Relaxed surfaces of Co2PtPd2 (P4/mmm)

Miller indices refer to the conventional cell with roughly a = 2.7 Å, c = 18.8 Å. A slab's termination, or an adsorbate's site, needn't be the most stable one. Unless it was free, the lattice is the bulk crystal's, which may come from another functional.

A (001) slab (4 Co, 4 Pd and 2 Pt atoms, net moment 10.3 μB), relaxed in r2SCAN with the first 5 atoms held:
10
Lattice="2.6874 0 0 0 2.6874 0 0 0 31.0044" pbc="T T F"
Pd 1.344 1.344 5.895
Co 0 0 7.658
Pt 1.344 1.344 9.548
Co 0 0 11.405
Pt 1.344 1.344 13.262
Co 0 0 15.121
Pd 1.344 1.344 16.92
Pd 0 0 19.013
Co 1.344 1.344 20.844
Pd 0 0 22.612

A (001) slab with O added as an adsorbate (20 Co, 1 O, 20 Pd and 10 Pt atoms, net moment 52.2 μB), relaxed in r2SCAN with the first 25 atoms held:
51
Lattice="2.6874 5.3747 0 -5.3747 2.6874 0 0 0 31.0044" pbc="T T F"
Pd 0 0 5.893
Pd -2.687 2.687 5.893
Pd 0 2.687 5.893
Pd -2.687 5.375 5.893
Pd 0 5.375 5.893
Co -1.344 1.344 7.661
Co -4.031 4.031 7.661
Co -1.344 4.031 7.661
Co 1.344 4.031 7.661
Co -1.344 6.718 7.661
Pd 0 0 9.492
Pd -2.687 2.687 9.492
Pd 0 2.687 9.492
Pd -2.687 5.375 9.492
Pd 0 5.375 9.492
Pd -1.344 1.344 11.584
Pd -4.031 4.031 11.584
Pd -1.344 4.031 11.584
Pd 1.344 4.031 11.584
Pd -1.344 6.718 11.584
Co 0 0 13.383
Co -2.687 2.687 13.383
Co 0 2.687 13.383
Co -2.687 5.375 13.383
Co 0 5.375 13.383
Pt -1.345 1.344 15.241
Pt -4.032 4.03 15.241
Pt -1.343 4.032 15.241
Pt 1.345 4.03 15.241
Pt -1.344 6.718 15.264
Co -0.019 0.024 17.101
Co -2.663 2.706 17.101
Co 0 2.687 17.108
Co -2.711 5.356 17.101
Co 0.019 5.351 17.101
Pt -1.344 6.718 18.892
Pt -1.347 1.343 18.964
Pt -4.03 4.027 18.964
Pt -1.344 4.035 18.964
Pt 1.347 4.032 18.964
Co -2.739 2.678 20.829
Co 0 2.687 20.802
Co -2.636 5.384 20.829
Co -0.01 5.426 20.829
Co -2.678 8.01 20.829
Pd -1.335 1.34 22.614
Pd -4.027 4.04 22.614
Pd -1.347 4.022 22.614
Pd 1.335 4.035 22.614
Pd -1.344 6.718 22.616
O 0 2.687 23.625

A (001) slab with O added as an adsorbate (20 Co, 1 O, 20 Pd and 10 Pt atoms, net moment 52.3 μB), relaxed in r2SCAN with the first 25 atoms held:
51
Lattice="2.6874 5.3747 0 -5.3747 2.6874 0 0 0 31.0044" pbc="T T F"
Pd -1.344 1.344 5.895
Pd -4.031 4.031 5.895
Pd -1.344 4.031 5.895
Pd 1.344 4.031 5.895
Pd -1.344 6.718 5.895
Co 0 0 7.658
Co -2.687 2.687 7.658
Co 0 2.687 7.658
Co -2.687 5.375 7.658
Co 0 5.375 7.658
Pt -1.344 1.344 9.548
Pt -4.031 4.031 9.548
Pt -1.344 4.031 9.548
Pt 1.344 4.031 9.548
Pt -1.344 6.718 9.548
Co 0 0 11.405
Co -2.687 2.687 11.405
Co 0 2.687 11.405
Co -2.687 5.375 11.405
Co 0 5.375 11.405
Pt -1.344 1.344 13.262
Pt -4.031 4.031 13.262
Pt -1.344 4.031 13.262
Pt 1.344 4.031 13.262
Pt -1.344 6.718 13.262
Co -2.688 2.689 15.122
Co 0.002 2.688 15.122
Co -2.687 5.375 15.121
Co -0.002 5.374 15.122
Co -2.687 8.06 15.122
Pd -1.344 1.344 16.926
Pd -4.031 4.03 16.92
Pd -1.343 4.031 16.92
Pd 1.343 4.031 16.92
Pd -1.343 6.719 16.92
Pd -2.687 2.693 19.015
Pd 0.006 2.687 19.015
Pd -2.687 5.375 19.012
Pd -0.006 5.375 19.015
Pd -2.688 8.056 19.015
Co -1.344 1.344 20.79
Co -4.002 4.012 20.838
Co 1.324 4.002 20.838
Co -1.324 4.061 20.838
Co -1.373 6.738 20.838
Pd 0 0.007 22.631
Pd -2.687 2.681 22.631
Pd -0.007 2.687 22.631
Pd -2.687 5.375 22.588
Pd 0.007 5.375 22.631
O -1.344 1.344 23.64
